Relaxed structures from a DFT study of these cases:
- bulk polar (Pca21) Hf0.5Zr0.5O2; ordered alloy, stress-free
- bulk fcc Ag; stress-free
- a shorted capacitor of polar (Pca21) Hf0.5Zr0.5O2 (111) between Ag(111) electrodes; 6 cation planes thick, ordered alloy, fcc Ag strained to fit the film, abrupt single-domain model

They can include metastable forms, forms that only their symmetry keeps from distorting, and reference structures, such as a clean host or a free molecule. Many lattices were held, and may come from another functional. Learned potentials proposed many of the starting structures, and made any amorphous part.

A periodic stack of film and electrode (35 Ag, 12 Hf, 48 O and 12 Zr atoms), relaxed in r2SCAN+rVV10 with its third lattice vector free:
107
Lattice="-3.4862 6.227 0 -7.2698 0 0 -4.6725 0.0638 32.298" pbc="T T T"
Zr -7.876 6.207 0.023
Zr -5.645 3.246 0.128
Hf -2.164 3.326 0.171
O -3.968 2.032 0.623
O -9.507 5.425 1.024
O -7.481 3.039 1.076
O -1.064 0.389 1.856
O -5.128 3.726 2.123
O -3.839 0.037 2.224
O -2.371 3.262 2.353
Hf -4.015 2.057 2.843
O -5.971 1.206 2.923
Zr -7.768 2.156 2.956
Zr -9.175 5.311 3.086
Hf -5.664 5.389 3.178
O -7.45 4.155 3.637
O -2.223 1.259 3.914
O -3.72 5.116 4.01
O -4.559 2.538 4.774
O -8.596 5.859 5.101
O -7.318 2.164 5.199
O -5.851 5.372 5.314
O -9.45 3.324 5.844
Hf -7.506 4.182 5.832
Zr -3.987 4.248 5.921
Zr -1.893 1.205 6.012
Hf -5.645 1.291 6.113
O -7.452 0.04 6.575
O -5.704 3.387 6.88
O -3.699 1.029 6.961
O -8.051 4.664 7.744
O -8.581 1.763 8.04
O -10.795 4.28 8.145
O -5.839 1.263 8.259
Hf -7.5 0.076 8.764
O -5.662 5.449 8.792
Zr -3.984 0.151 8.879
Zr -5.372 3.325 8.967
Hf -9.127 3.409 9.077
O -3.658 2.161 9.528
O -9.193 5.51 9.839
O -7.178 3.153 9.919
O -8.052 0.559 10.691
O -4.795 3.891 10.978
O -3.518 0.165 11.109
O -9.312 3.387 11.219
O -5.656 1.331 11.727
Hf -3.713 2.208 11.731
Zr -7.467 2.25 11.821
Zr -8.856 5.459 11.933
Hf -5.327 5.531 12.019
O -7.129 4.269 12.511
O -9.189 1.425 12.808
O -10.659 5.251 12.865
O -4.279 2.723 13.593
O -7.025 2.263 14.018
O -8.274 5.993 13.967
O -5.545 5.538 14.145
Hf -7.156 4.267 14.601
Zr -10.978 4.417 14.795
Zr -8.85 1.314 14.885
O -9.095 3.549 14.92
Hf -5.312 1.424 15.019
O -7.154 0.147 15.449
O -5.442 3.547 15.648
O -3.398 1.314 15.716
Ag -6.596 3.002 17.564
Ag -9.241 2.119 17.839
Ag -4.598 1.108 18.038
Ag -7.223 0.215 18.172
Ag -6.045 5.546 18.619
Ag -8.673 4.636 18.751
Ag -11.349 3.686 19.115
Ag -7.376 2.465 20.056
Ag -10.099 1.509 20.394
Ag -5.455 0.53 20.619
Ag -11.568 5.867 20.923
Ag -6.942 4.929 21.293
Ag -9.584 3.986 21.538
Ag -5.024 3.014 21.829
Ag -7.995 1.938 22.635
Ag -10.72 0.959 22.991
Ag -9.597 6.231 23.246
Ag -12.247 5.283 23.583
Ag -7.65 4.393 23.967
Ag -10.285 3.401 24.223
Ag -5.73 2.474 24.501
Ag -8.628 1.379 25.274
Ag -4.086 0.457 25.635
Ag -10.217 5.669 25.884
Ag -12.894 4.783 26.266
Ag -8.245 3.816 26.624
Ag -10.896 2.88 26.874
Ag -6.297 1.942 27.121
Ag -9.369 0.829 28.015
Ag -8.332 6.053 28.284
Ag -10.978 5.063 28.557
Ag -13.568 4.214 28.96
Ag -8.964 3.361 29.286
Ag -11.515 2.252 29.492
Ag -7.098 1.328 29.573
O -13.068 4.629 31.209
O -6.29 1.671 31.581
O -10.791 1.291 31.682
O -8.541 4.325 31.653
O -10.688 5.401 32.227
Hf -5.231 0.089 32.261
